Relaxed point defects in SnSiGe6 (I-4)

Each is one defect in a periodic cell, named by the atoms that it adds and removes. Nearby atoms may have rearranged, and its site needn't be the most stable one. Unless it was free, the lattice is the bulk crystal's, which may come from another functional.

One interstitial Sn atom (Ge36Si6Sn7, charge -3, atomic moments summing to 0.5 μB), loosely relaxed in r2SCAN+rVV10:
49
Lattice="2.8667 -8.6 -5.7281 2.8667 8.6 -5.7281 8.6 -2.8667 5.7281" pbc="T T T"
Si 5.739 -2.861 -8.622
Ge 4.473 -4.34 -7.255
Ge 7.07 -1.36 -7.262
Ge 4.357 1.417 -7.265
Ge 11.915 -2.355 -6.288
Sn 8.616 -2.804 -5.764
Ge 5.707 0.007 -5.789
Sn 8.563 2.875 -5.754
Ge 5.786 -5.636 -5.681
Ge 11.403 0.021 -5.722
Ge 13.024 -4.255 -4.272
Ge 4.379 -1.406 -4.287
Ge 4.287 4.403 -4.288
Ge 4.386 -6.999 -4.208
Ge 7.164 -4.3 -4.2
Ge 7.047 1.348 -4.244
Ge 9.977 -1.248 -4.131
Si 8.613 -5.659 -2.953
Si 2.885 -0.096 -2.972
Ge 5.706 -8.564 -2.891
Si 2.853 -5.718 -2.887
Ge 5.718 -2.858 -2.871
Ge 11.453 -2.856 -2.917
Ge 5.576 2.812 -2.941
Si 8.452 0.034 -2.81
Sn 9.698 -8.879 -2.648
Ge 7.11 4.27 -1.695
Ge 7.276 -7.161 -1.566
Ge 1.488 -1.52 -1.587
Ge 4.059 1.464 -1.558
Ge 9.851 1.561 -1.557
Ge 4.16 -4.23 -1.5
Ge 9.902 -4.206 -1.51
Ge 7.136 -1.419 -1.43
Sn 0.16 0.234 -0.228
Sn 11.457 -5.746 -0.099
Ge 2.804 -2.833 -0.056
Sn 11.4 0.054 -0.102
Ge 8.648 3.144 -0.144
Ge 8.545 -2.838 -0.03
Sn 5.718 0.22 0.003
Ge 10.093 -1.6 1.398
Ge 4.198 -1.426 1.391
Ge 7.361 1.778 1.428
Ge 9.995 -7.25 1.454
Ge 7.148 -4.156 1.487
Ge 8.556 -5.743 2.763
Si 5.642 -2.769 2.788
Ge 9.308 -0.757 3.518

One interstitial Ge atom (Ge37Si6Sn6, charge +2), relaxed in r2SCAN+rVV10:
49
Lattice="2.8667 -8.6 -5.7281 2.8667 8.6 -5.7281 8.6 -2.8667 5.7281" pbc="T T T"
Si 5.722 -2.875 -8.569
Ge 8.612 -0.004 -8.573
Si 5.733 2.856 -8.595
Ge 4.374 -4.354 -7.2
Ge 7.092 -1.397 -7.228
Ge 4.416 1.354 -7.242
Ge 5.733 -0.039 -5.752
Sn 2.861 -8.506 -5.712
Ge 5.733 -5.722 -5.723
Sn 8.581 -2.904 -5.73
Ge 11.447 0 -5.729
Sn 8.593 2.852 -5.729
Ge 10.05 -1.352 -4.257
Ge 7.108 1.313 -4.26
Ge 4.383 -7.061 -4.19
Ge 7.105 -4.394 -4.208
Ge 4.358 -1.358 -4.24
Ge 12.762 -4.312 -4.14
Ge 4.407 4.29 -4.149
Si 8.584 -5.731 -2.862
Ge 5.722 -2.872 -2.858
Si 8.521 -0.087 -2.931
Si 2.932 0.06 -2.924
Ge 11.357 -2.805 -2.786
Ge 5.804 2.766 -2.785
Si 8.58 5.712 -2.846
Ge 9.877 1.382 -1.568
Ge 9.898 -9.978 -1.501
Ge 7.257 -7.212 -1.49
Ge 4.207 -4.277 -1.501
Ge 9.894 -4.273 -1.456
Ge 7.226 -1.504 -1.474
Ge 1.602 -1.41 -1.541
Ge 7.267 4.24 -1.471
Ge 4.203 1.467 -1.446
Sn 11.458 -5.728 0.004
Ge 2.912 -2.892 0.013
Ge 8.565 -2.879 0.012
Sn 11.462 -0.111 0.005
Sn 5.727 -0.023 0.028
Ge 8.562 2.837 0.013
Ge 11.439 2.864 -0.019
Ge 10.006 -7.292 1.482
Ge 7.17 -4.204 1.507
Ge 4.25 -1.529 1.545
Ge 9.93 -1.543 1.532
Ge 7.193 1.504 1.54
Ge 8.615 -5.737 2.797
Ge 8.588 0.001 2.892

One interstitial Ge atom (Ge37Si6Sn6, charge -2), loosely relaxed in r2SCAN+rVV10:
49
Lattice="2.8667 -8.6 -5.7281 2.8667 8.6 -5.7281 8.6 -2.8667 5.7281" pbc="T T T"
Si 5.759 -2.764 -8.69
Ge 4.538 -4.246 -7.28
Ge 7.102 -1.364 -7.265
Ge 4.426 1.37 -7.316
Sn 2.95 2.904 -5.863
Ge 5.72 -0.035 -5.779
Ge 5.808 -5.635 -5.721
Sn 8.56 -2.884 -5.719
Sn 8.53 2.921 -5.722
Ge 11.247 0.03 -5.643
Ge 12.944 -4.251 -4.377
Ge 4.353 -6.999 -4.298
Ge 4.447 -1.519 -4.29
Ge 4.336 4.406 -4.255
Ge 7.063 1.326 -4.245
Ge 7.184 -4.41 -4.131
Ge 9.97 -1.36 -4.138
Si 2.989 -0.219 -2.986
Ge 5.702 -8.538 -2.902
Si 2.865 -5.726 -2.919
Ge 11.46 -2.904 -2.897
Ge 5.6 2.766 -2.887
Ge 11.393 2.844 -2.902
Si 8.62 -5.676 -2.775
Ge 5.789 -2.92 -2.845
Si 8.484 -0.026 -2.831
Si 8.314 5.612 -2.838
Ge 1.449 -1.477 -1.579
Ge 4.013 1.431 -1.598
Ge 9.425 -10.03 -1.469
Ge 7.193 -7.147 -1.49
Ge 4.143 -4.217 -1.512
Ge 9.867 1.464 -1.504
Ge 7.093 4.1 -1.479
Ge 9.887 -4.16 -1.41
Ge 7.153 -1.428 -1.407
Sn 11.436 -5.78 -0.089
Ge 2.785 -2.817 -0.048
Sn 5.591 0.117 -0.016
Ge 8.586 2.874 0.032
Ge 8.535 -2.727 0.126
Ge 10.36 -1.664 1.354
Ge 9.934 -7.278 1.461
Ge 4.17 -1.496 1.473
Ge 7.076 1.628 1.516
Ge 7.122 -4.153 1.557
Ge 7.568 -0.622 2.201
Ge 9.634 -0.696 3.433
Sn 8.613 -2.584 5.434

One interstitial Ge atom (Ge37Si6Sn6, charge -4), loosely relaxed in r2SCAN+rVV10:
49
Lattice="2.8667 -8.6 -5.7281 2.8667 8.6 -5.7281 8.6 -2.8667 5.7281" pbc="T T T"
Si 5.686 -2.818 -8.602
Ge 4.384 -4.299 -7.24
Ge 7.039 -1.343 -7.227
Ge 4.344 1.445 -7.234
Ge 11.996 -2.25 -6.428
Sn 8.611 -2.797 -5.756
Ge 5.625 5.71 -5.824
Ge 5.744 -5.612 -5.697
Ge 5.699 0.041 -5.742
Ge 11.475 -0.033 -5.588
Ge 12.932 -4.25 -4.264
Ge 7.077 1.451 -4.286
Ge 4.237 4.42 -4.264
Ge 4.401 -6.97 -4.152
Ge 7.16 -4.31 -4.192
Ge 4.373 -1.366 -4.236
Ge 9.921 -1.21 -4.112
Si 8.691 -5.63 -2.974
Ge 5.712 -8.581 -2.878
Ge 11.42 -2.806 -2.892
Si 2.867 -0.047 -2.939
Ge 5.6 2.877 -2.923
Si 2.87 -5.681 -2.834
Ge 5.721 -2.854 -2.836
Si 8.405 0.086 -2.807
Ge 7.82 -7.629 -1.917
Ge 7.167 4.358 -1.703
Ge 1.476 -1.494 -1.581
Ge 4.073 1.509 -1.553
Ge 9.885 -4.151 -1.479
Ge 9.852 1.567 -1.543
Ge 4.238 -4.289 -1.418
Ge 7.123 -1.386 -1.408
Sn 5.918 -5.959 -0.234
Sn 11.349 0.042 -0.051
Sn 0.167 0.189 -0.103
Ge 8.606 3.114 -0.138
Sn 11.434 -5.682 -0.045
Ge 8.515 -2.802 0.016
Sn 5.662 0.207 0.044
Ge 4.069 -1.459 1.339
Ge 7.079 -4.226 1.395
Ge 10.005 -7.204 1.526
Ge 10.015 -1.557 1.501
Ge 7.396 1.71 1.453
Si 5.679 -2.7 2.655
Ge 6.853 -0.539 2.746
Ge 8.521 -5.683 2.779
Ge 9.104 -0.717 3.622

One interstitial Ge atom (Ge37Si6Sn6, charge +1, atomic moments summing to 0.5 μB), loosely relaxed in r2SCAN+rVV10:
49
Lattice="2.8667 -8.6 -5.7281 2.8667 8.6 -5.7281 8.6 -2.8667 5.7281" pbc="T T T"
Si 5.714 -2.878 -8.637
Ge 8.6 -0.003 -8.581
Ge 7.066 -1.413 -7.256
Ge 4.393 -4.352 -7.239
Ge 4.397 1.373 -7.245
Sn 8.578 -2.899 -5.753
Ge 5.723 -0.036 -5.771
Ge 5.74 -5.73 -5.748
Sn 14.299 -2.809 -5.692
Sn 2.898 2.795 -5.688
Sn 8.59 2.857 -5.732
Ge 5.766 5.702 -5.71
Ge 2.821 5.693 -5.621
Ge 10.011 -1.314 -4.271
Ge 7.124 1.288 -4.271
Ge 4.375 -7.065 -4.214
Ge 7.109 -4.398 -4.224
Ge 4.353 -1.355 -4.246
Ge 12.719 -4.271 -4.051
Ge 4.484 4.282 -4.062
Si 2.861 -5.742 -2.887
Si 8.587 -5.729 -2.871
Ge 5.716 -2.883 -2.87
Si 8.507 -0.083 -2.924
Si 2.93 0.04 -2.91
Si 8.582 5.711 -2.852
Ge 11.302 -2.739 -2.801
Ge 5.865 2.727 -2.788
Ge 9.886 1.394 -1.563
Ge 9.9 -9.988 -1.497
Ge 7.254 -7.207 -1.501
Ge 4.192 -4.279 -1.505
Ge 9.893 -4.256 -1.466
Ge 7.224 -1.519 -1.485
Ge 1.569 -1.432 -1.531
Ge 4.223 1.459 -1.464
Ge 7.286 4.234 -1.462
Ge 8.583 -8.591 -0.009
Sn 11.473 -5.727 -0.03
Ge 8.566 -2.88 0.016
Sn 5.735 -0.029 0.026
Ge 8.592 2.863 0.042
Ge 10.006 -7.272 1.471
Ge 7.177 -4.21 1.514
Ge 4.249 -1.529 1.54
Ge 9.954 -1.544 1.527
Ge 7.204 1.507 1.535
Ge 8.607 -5.748 2.826
Ge 8.592 -0.013 2.886

One interstitial Ge atom (Ge37Si6Sn6, charge -1, atomic moments summing to 0.5 μB), relaxed in r2SCAN+rVV10:
49
Lattice="2.8667 -8.6 -5.7281 2.8667 8.6 -5.7281 8.6 -2.8667 5.7281" pbc="T T T"
Si 5.746 -2.8 -8.654
Ge 7.073 -1.359 -7.255
Ge 4.37 1.395 -7.257
Ge 4.493 -4.23 -7.217
Ge 5.698 -0.015 -5.771
Ge 5.663 5.757 -5.768
Ge 5.795 -5.637 -5.686
Sn 8.555 -2.864 -5.736
Ge 11.365 0.031 -5.715
Sn 8.543 2.888 -5.74
Ge 4.343 -7.018 -4.252
Ge 12.851 -4.348 -4.288
Ge 7.062 1.333 -4.254
Ge 4.318 4.398 -4.254
Ge 4.391 -1.418 -4.246
Ge 10.019 -1.342 -4.213
Ge 7.174 -4.379 -4.138
Ge 5.707 -8.556 -2.886
Si 2.842 -5.727 -2.885
Ge 5.747 -2.892 -2.865
Ge 11.448 -2.869 -2.89
Si 2.908 -0.105 -2.942
Si 8.52 -0.015 -2.881
Ge 5.643 2.815 -2.89
Ge 11.411 2.86 -2.897
Si 8.414 5.675 -2.895
Si 8.604 -5.698 -2.821
Ge 4.057 1.486 -1.575
Ge 9.654 -10.044 -1.494
Ge 7.22 -7.171 -1.505
Ge 4.157 -4.23 -1.508
Ge 9.923 -4.225 -1.48
Ge 1.468 -1.478 -1.548
Ge 7.182 -1.444 -1.471
Ge 9.869 1.481 -1.525
Ge 7.134 4.198 -1.526
Sn 11.45 0.033 -0.066
Sn 5.608 0.087 -0.068
Sn 11.441 -5.736 -0.028
Ge 8.535 -2.852 -0.014
Ge 8.555 2.892 -0.032
Ge 10.131 -1.651 1.377
Ge 9.949 -7.264 1.479
Ge 7.142 -4.184 1.513
Ge 4.174 -1.486 1.455
Ge 7.083 1.643 1.454
Ge 7.635 -0.637 2.029
Ge 9.601 -0.757 3.665
Sn 8.585 -2.771 5.637

One interstitial Si atom (Ge36Si7Sn6, charge +2), relaxed in r2SCAN+rVV10:
49
Lattice="2.8667 -8.6 -5.7281 2.8667 8.6 -5.7281 8.6 -2.8667 5.7281" pbc="T T T"
Si 5.726 -2.877 -8.593
Ge 8.611 -0.002 -8.575
Si 5.733 2.856 -8.597
Ge 4.378 -4.35 -7.209
Ge 7.088 -1.399 -7.235
Ge 4.416 1.354 -7.242
Sn 2.861 -8.516 -5.719
Ge 5.734 -5.723 -5.729
Sn 8.58 -2.903 -5.73
Ge 5.732 -0.041 -5.75
Ge 11.448 0.003 -5.726
Sn 2.864 2.763 -5.721
Sn 8.594 2.854 -5.728
Ge 10.048 -1.346 -4.253
Ge 7.113 1.311 -4.256
Ge 4.38 -7.062 -4.196
Ge 7.104 -4.396 -4.209
Ge 12.775 -4.316 -4.157
Ge 4.355 -1.359 -4.234
Ge 4.399 4.3 -4.171
Si 8.587 -5.732 -2.865
Ge 5.724 -2.871 -2.858
Si 8.532 -0.074 -2.915
Si 2.918 0.044 -2.911
Ge 11.359 -2.806 -2.791
Ge 5.798 2.767 -2.793
Si 8.577 5.71 -2.848
Ge 9.894 -9.979 -1.501
Ge 7.259 -7.211 -1.492
Ge 4.206 -4.275 -1.501
Ge 9.895 -4.272 -1.458
Ge 7.23 -1.502 -1.473
Ge 1.574 -1.435 -1.525
Ge 9.904 1.402 -1.55
Ge 4.199 1.461 -1.452
Ge 7.265 4.237 -1.473
Sn 11.462 -5.727 0.001
Ge 2.9 -2.89 0.008
Ge 8.568 -2.878 0.013
Sn 5.727 -0.022 0.026
Ge 8.575 2.838 0.01
Si 11.42 2.867 0.02
Ge 10.007 -7.287 1.483
Ge 7.175 -4.205 1.51
Ge 4.246 -1.53 1.541
Ge 9.934 -1.543 1.535
Ge 7.2 1.503 1.538
Ge 8.615 -5.738 2.811
Ge 8.589 -0.002 2.893

One interstitial Si atom (Ge36Si7Sn6, charge -2), loosely relaxed in r2SCAN+rVV10:
49
Lattice="2.8667 -8.6 -5.7281 2.8667 8.6 -5.7281 8.6 -2.8667 5.7281" pbc="T T T"
Si 5.807 -2.785 -8.716
Ge 4.446 1.343 -7.352
Ge 4.528 -4.19 -7.276
Ge 7.127 -1.369 -7.28
Sn 2.968 2.868 -5.89
Ge 5.746 -0.034 -5.79
Ge 5.644 5.76 -5.784
Ge 5.799 -5.578 -5.714
Sn 8.542 -2.89 -5.69
Ge 11.244 0.012 -5.661
Ge 13.006 -4.26 -4.417
Ge 4.38 -7.022 -4.331
Ge 4.492 -1.56 -4.317
Ge 7.125 1.285 -4.25
Ge 4.362 4.354 -4.265
Ge 7.219 -4.449 -4.089
Ge 10.034 -1.423 -4.136
Si 2.886 -5.751 -2.953
Si 3.02 -0.275 -2.998
Ge 5.742 -8.553 -2.922
Ge 11.488 -2.995 -2.88
Ge 5.635 2.717 -2.893
Ge 11.419 2.81 -2.945
Ge 5.802 -2.952 -2.818
Si 8.545 -0.074 -2.835
Si 8.252 5.516 -2.827
Si 8.718 -5.668 -2.725
Ge 1.46 -1.509 -1.611
Ge 3.935 1.48 -1.642
Ge 9.381 -10.08 -1.518
Ge 7.221 -7.142 -1.517
Ge 4.126 -4.234 -1.526
Ge 9.894 1.447 -1.527
Ge 7.112 -1.388 -1.421
Ge 7.055 4.053 -1.415
Ge 9.759 -3.969 -1.287
Sn 11.383 -5.71 -0.145
Sn 5.485 0.144 -0.085
Sn 5.667 -5.69 -0.028
Ge 8.62 2.834 0.034
Ge 8.109 -2.176 0.653
Ge 10.399 -1.736 1.303
Ge 9.974 -7.3 1.405
Ge 7.017 1.587 1.439
Ge 4.187 -1.54 1.461
Ge 7.083 -4.196 1.578
Si 7.595 -0.478 2.363
Ge 9.69 -0.657 3.382
Sn 8.661 -2.538 5.328

One interstitial Si atom (Ge36Si7Sn6, charge -4), loosely relaxed in r2SCAN+rVV10:
49
Lattice="2.8667 -8.6 -5.7281 2.8667 8.6 -5.7281 8.6 -2.8667 5.7281" pbc="T T T"
Ge 8.535 -0.059 -8.556
Si 5.699 2.857 -8.62
Si 5.792 -2.854 -8.524
Ge 4.39 -4.433 -7.345
Ge 4.239 1.499 -7.237
Ge 7.091 -1.437 -7.072
Sn 8.679 -3.302 -6.002
Ge 11.429 -0.057 -5.817
Ge 5.532 -0.027 -5.843
Ge 5.66 -5.736 -5.69
Sn 8.452 2.898 -5.659
Ge 5.739 5.598 -5.685
Sn 3.026 2.703 -5.298
Ge 9.977 -1.549 -4.479
Ge 6.886 1.268 -4.326
Ge 4.274 -7.157 -4.229
Ge 6.929 -4.215 -4.209
Ge 4.316 -1.477 -4.242
Ge 12.867 -4.329 -4.065
Ge 4.491 4.375 -3.986
Ge 9.71 -6.911 -3.746
Si 8.568 -0.051 -3.255
Ge 11.379 -2.778 -2.879
Si 8.203 -5.523 -2.721
Ge 5.841 -2.63 -2.702
Si 3.036 -0.241 -2.677
Ge 5.804 2.767 -2.704
Ge 9.705 1.821 -2.253
Ge 7.939 3.609 -1.802
Ge 9.987 -9.916 -1.63
Ge 4.222 -4.218 -1.608
Ge 9.836 -4.194 -1.535
Ge 7.099 -7.202 -1.399
Ge 1.517 -1.598 -1.404
Ge 4.224 1.41 -1.338
Ge 7.937 -0.699 -1.01
Sn 11.445 -5.766 -0.178
Si 9.411 0.964 -0.056
Sn 11.373 5.697 -0.061
Ge 8.798 -2.711 0.032
Sn 5.771 0.068 0.229
Ge 8.283 2.99 0.548
Ge 7.294 -4.092 1.344
Ge 10.041 -7.319 1.354
Ge 4.252 -1.605 1.554
Ge 10.193 -1.809 1.823
Ge 8.654 0.01 2.542
Ge 8.773 -5.653 2.608
Si 5.806 -2.937 2.856

One interstitial Si atom (Ge36Si7Sn6, charge +1, atomic moments summing to 0.4 μB), loosely relaxed in r2SCAN+rVV10:
49
Lattice="2.8667 -8.6 -5.7281 2.8667 8.6 -5.7281 8.6 -2.8667 5.7281" pbc="T T T"
Si 5.708 -2.89 -8.677
Ge 8.598 -0.004 -8.585
Ge 4.396 -4.354 -7.253
Ge 7.054 -1.419 -7.272
Ge 4.398 1.389 -7.241
Ge 5.739 -5.733 -5.755
Sn 8.578 -2.895 -5.758
Ge 5.722 -0.036 -5.773
Sn 14.292 -2.833 -5.689
Sn 2.898 2.814 -5.678
Sn 8.592 2.86 -5.738
Ge 5.755 5.699 -5.713
Si 2.778 5.677 -5.553
Ge 10.007 -1.301 -4.273
Ge 7.127 1.293 -4.272
Ge 4.369 -7.069 -4.222
Ge 7.111 -4.399 -4.232
Ge 4.351 -1.354 -4.246
Ge 4.494 4.283 -4.078
Ge 12.711 -4.263 -4.044
Si 2.865 -5.736 -2.892
Si 8.591 -5.728 -2.878
Ge 5.724 -2.879 -2.877
Si 8.518 -0.063 -2.91
Si 2.913 0.016 -2.895
Si 8.583 5.708 -2.854
Ge 11.294 -2.72 -2.794
Ge 5.867 2.728 -2.782
Ge 9.899 -9.997 -1.491
Ge 7.256 -7.205 -1.509
Ge 4.195 -4.271 -1.51
Ge 9.893 -4.256 -1.468
Ge 1.539 -1.459 -1.501
Ge 7.23 -1.514 -1.487
Ge 4.218 1.449 -1.469
Ge 9.916 1.419 -1.55
Ge 7.296 4.232 -1.455
Ge 8.584 -8.587 -0.012
Sn 11.482 -5.726 -0.04
Ge 8.571 -2.878 0.016
Sn 5.735 -0.03 0.025
Ge 8.613 2.86 0.049
Ge 10.009 -7.264 1.464
Ge 7.181 -4.212 1.513
Ge 4.247 -1.533 1.536
Ge 9.962 -1.547 1.528
Ge 7.212 1.502 1.534
Ge 8.612 -5.745 2.831
Ge 8.592 -0.024 2.888

One interstitial Si atom (Ge36Si7Sn6, charge -3, atomic moments summing to 0.4 μB), loosely relaxed in r2SCAN+rVV10:
49
Lattice="2.8667 -8.6 -5.7281 2.8667 8.6 -5.7281 8.6 -2.8667 5.7281" pbc="T T T"
Si 5.697 2.857 -8.583
Si 5.781 -2.863 -8.509
Ge 8.547 -0.063 -8.53
Ge 4.417 -4.402 -7.24
Ge 4.236 1.469 -7.234
Ge 7.093 -1.463 -7.062
Sn 8.683 -3.325 -6.004
Ge 5.507 -0.063 -5.849
Ge 11.419 -0.067 -5.753
Sn 14.259 -2.922 -5.702
Sn 8.466 2.9 -5.678
Ge 5.741 5.628 -5.692
Ge 5.692 -5.728 -5.616
Sn 3.044 2.754 -5.335
Ge 9.966 -1.581 -4.482
Ge 6.84 1.292 -4.389
Ge 4.287 -7.143 -4.18
Ge 4.303 -1.42 -4.16
Ge 7.017 -4.259 -4.138
Ge 12.857 -4.329 -4.014
Ge 4.488 4.408 -3.992
Ge 9.802 -7 -3.902
Si 8.524 -0.046 -3.356
Ge 11.347 -2.784 -2.861
Si 8.34 -5.638 -2.704
Ge 5.865 -2.63 -2.663
Si 2.919 -0.134 -2.68
Ge 5.779 2.767 -2.738
Ge 9.645 1.863 -2.458
Ge 7.895 3.625 -1.818
Ge 4.221 -4.206 -1.593
Ge 9.941 -9.996 -1.508
Ge 9.881 -4.229 -1.487
Ge 7.132 -7.227 -1.382
Ge 1.491 -1.576 -1.395
Ge 4.189 1.449 -1.344
Ge 7.926 -0.708 -1.113
Si 9.5 0.971 -0.308
Sn 11.477 -5.747 -0.077
Ge 8.743 -2.703 -0.024
Sn 5.753 0.02 0.129
Ge 8.43 2.922 0.481
Ge 7.281 -4.068 1.328
Ge 10.046 -7.329 1.393
Ge 4.251 -1.587 1.552
Ge 10.088 -1.686 1.739
Ge 8.774 -5.62 2.588
Si 5.795 -2.93 2.844
Ge 8.592 -0.01 2.818

Ge in place of one Sn atom (Ge37Si6Sn5, charge -2), loosely relaxed in r2SCAN+rVV10:
48
Lattice="2.8667 -8.6 -5.7281 2.8667 8.6 -5.7281 8.6 -2.8667 5.7281" pbc="T T T"
Si 5.723 2.779 -8.666
Si 5.768 -2.89 -8.616
Ge 4.383 -4.332 -7.235
Ge 7.092 -1.384 -7.244
Ge 4.381 1.375 -7.23
Ge 5.73 -5.758 -5.774
Sn 8.591 -2.877 -5.728
Ge 5.737 -0.012 -5.745
Sn 2.873 2.867 -5.727
Ge 13.639 -2.169 -4.989
Ge 4.382 -7.168 -4.287
Ge 12.937 -4.393 -4.278
Ge 7.163 1.326 -4.261
Ge 4.388 4.394 -4.252
Ge 7.114 -4.429 -4.234
Ge 4.354 -1.358 -4.236
Ge 10.097 -1.363 -4.227
Ge 5.779 -8.626 -2.904
Si 8.616 -5.746 -2.874
Ge 5.715 -2.902 -2.861
Ge 11.484 -2.919 -2.866
Si 8.615 -0.026 -2.886
Ge 5.773 2.846 -2.899
Si 2.848 -0.075 -2.842
Si 8.64 5.719 -2.833
Ge 4.206 1.475 -1.556
Ge 7.203 -7.154 -1.515
Ge 4.084 -4.222 -1.518
Ge 9.903 -4.25 -1.473
Ge 7.243 -1.481 -1.501
Ge 9.958 1.479 -1.529
Ge 7.264 4.244 -1.489
Ge 9.952 -9.988 -1.43
Ge 1.26 -1.146 -1.263
Ge 2.778 -2.743 -0.062
Ge 8.541 -8.548 -0.02
Sn 11.434 -5.752 0.013
Sn 5.686 -5.648 -0.036
Ge 8.572 -2.861 0.021
Sn 5.724 0.018 -0.005
Ge 8.632 2.857 -0.016
Ge 9.96 -7.283 1.536
Ge 7.226 -4.241 1.538
Ge 4.291 -1.565 1.505
Ge 10.034 -1.555 1.497
Ge 7.252 1.505 1.511
Ge 8.685 -5.673 2.941
Ge 8.631 -0.056 2.865

Ge in place of one Si atom (Ge37Si5Sn6, charge -2), relaxed in r2SCAN+rVV10:
48
Lattice="2.8667 -8.6 -5.7281 2.8667 8.6 -5.7281 8.6 -2.8667 5.7281" pbc="T T T"
Si 5.725 -2.885 -8.584
Ge 4.973 3.516 -7.884
Ge 4.445 -4.394 -7.205
Ge 7.096 -1.403 -7.244
Ge 4.356 1.254 -7.213
Sn 2.886 -2.907 -5.752
Ge 5.714 -5.851 -5.706
Sn 8.609 -2.888 -5.744
Ge 5.754 -0.063 -5.722
Sn 2.874 2.837 -5.742
Sn 2.987 -8.514 -5.617
Ge 7.114 -4.421 -4.264
Ge 12.881 -4.397 -4.267
Ge 7.136 1.344 -4.253
Ge 4.338 -1.368 -4.208
Ge 10.076 -1.347 -4.233
Ge 4.342 4.389 -4.226
Ge 4.17 -6.792 -3.994
Ge 5.632 -8.523 -2.949
Si 8.576 -5.75 -2.864
Ge 5.779 -2.871 -2.869
Ge 11.442 -2.925 -2.9
Si 2.852 -0.019 -2.851
Si 8.613 0.014 -2.879
Ge 5.753 2.861 -2.878
Ge 7.22 -7.252 -1.529
Ge 9.937 -4.284 -1.498
Ge 4.274 -4.224 -1.469
Ge 1.503 -1.485 -1.455
Ge 7.284 -1.464 -1.496
Ge 4.233 1.471 -1.514
Ge 9.955 1.491 -1.512
Ge 7.289 4.254 -1.509
Ge 9.967 -10.014 -1.424
Ge 8.576 -8.598 -0.023
Sn 5.772 -5.734 -0.015
Ge 2.895 -2.86 0.022
Ge 8.623 -2.855 -0.004
Sn 5.716 -0.026 0.02
Ge 8.607 2.845 -0.013
Ge 9.868 -7.165 1.449
Ge 7.146 -4.109 1.49
Ge 9.969 -1.504 1.545
Ge 7.207 1.518 1.513
Ge 4.192 -1.481 1.567
Ge 8.527 -5.632 2.831
Si 5.714 -2.793 2.872
Ge 8.58 0 2.913

Si in place of one Ge atom (Ge35Si7Sn6, charge -2), loosely relaxed in r2SCAN+rVV10:
48
Lattice="2.8667 -8.6 -5.7281 2.8667 8.6 -5.7281 8.6 -2.8667 5.7281" pbc="T T T"
Si 5.73 -2.832 -8.575
Ge 7.138 -1.38 -7.268
Ge 4.389 -4.323 -7.21
Ge 4.399 1.38 -7.243
Si 5.071 -0.704 -6.365
Sn 8.607 -2.862 -5.756
Ge 5.729 -5.719 -5.726
Sn 2.884 -2.828 -5.709
Sn 2.895 2.841 -5.724
Ge 5.731 5.705 -5.739
Sn 8.487 2.735 -5.637
Ge 6.822 1.039 -4.395
Ge 10.024 -1.297 -4.259
Ge 4.348 -7.086 -4.239
Ge 7.116 -4.361 -4.229
Ge 12.823 -4.375 -4.176
Ge 4.327 4.392 -4.206
Ge 4.367 -1.301 -4.146
Ge 5.77 2.822 -2.956
Ge 5.791 -8.577 -2.885
Si 2.876 -5.731 -2.882
Si 8.602 -5.695 -2.867
Ge 11.421 -2.795 -2.89
Si 8.555 0.071 -2.936
Ge 11.461 2.846 -2.856
Si 8.6 5.72 -2.871
Ge 5.752 -2.856 -2.817
Si 2.863 0.014 -2.819
Ge 9.943 -9.989 -1.502
Ge 7.264 -7.161 -1.486
Ge 4.24 -4.283 -1.477
Ge 9.943 -4.218 -1.495
Ge 1.524 -1.493 -1.488
Ge 7.315 -1.449 -1.5
Ge 9.939 1.449 -1.478
Ge 4.214 1.524 -1.495
Ge 7.242 4.233 -1.511
Ge 8.592 -8.594 -0.025
Ge 8.576 -2.889 0.004
Sn 5.738 0.003 -0.03
Ge 8.612 2.872 0.001
Sn 11.446 5.705 0
Ge 9.984 -7.264 1.486
Ge 7.169 -4.261 1.493
Ge 4.271 -1.533 1.477
Ge 9.984 -1.547 1.504
Ge 7.2 1.53 1.505
Ge 8.611 0.003 2.858

Si in place of one Ge atom (Ge35Si7Sn6, charge -4), loosely relaxed in r2SCAN+rVV10:
48
Lattice="2.8667 -8.6 -5.7281 2.8667 8.6 -5.7281 8.6 -2.8667 5.7281" pbc="T T T"
Si 5.702 -2.854 -8.604
Ge 8.619 -0.008 -8.518
Si 5.726 2.86 -8.525
Ge 4.424 -4.41 -7.241
Ge 7.084 -1.428 -7.184
Ge 4.355 1.392 -7.209
Sn 2.886 -2.921 -5.766
Ge 5.466 -6.046 -5.677
Ge 11.568 -0.066 -5.688
Ge 5.726 0.004 -5.74
Sn 8.514 -2.995 -5.645
Sn 3.192 -8.143 -5.467
Ge 12.996 -4.273 -4.343
Ge 10.062 -1.381 -4.255
Ge 4.322 -1.347 -4.255
Ge 7.157 1.374 -4.286
Ge 6.922 -4.619 -4.167
Ge 4.351 4.423 -4.217
Si 5.007 -6.401 -3.159
Si 8.645 -5.784 -2.895
Ge 5.692 -2.859 -2.872
Ge 11.48 -2.898 -2.896
Si 2.861 -0.014 -2.868
Si 8.615 0.006 -2.902
Ge 5.788 2.87 -2.906
Ge 9.98 1.51 -1.556
Ge 4.183 1.551 -1.563
Ge 9.995 -10.063 -1.472
Ge 7.466 -7.33 -1.488
Ge 9.947 -4.278 -1.507
Ge 7.255 -1.465 -1.518
Ge 7.27 4.319 -1.53
Ge 4.072 -4.096 -1.436
Ge 1.408 -1.326 -1.4
Sn 5.638 -5.86 -0.343
Sn 5.731 0.066 -0.065
Ge 8.689 2.952 -0.069
Ge 8.562 -2.905 -0.018
Ge 2.799 -2.709 0.038
Sn 11.437 0.009 0.013
Ge 7.079 -4.324 1.377
Ge 7.267 1.587 1.423
Ge 10.031 -7.276 1.545
Ge 9.946 -1.542 1.509
Ge 4.276 -1.444 1.513
Ge 8.621 -5.671 2.803
Si 5.748 -2.845 2.781
Ge 8.549 0.014 2.843
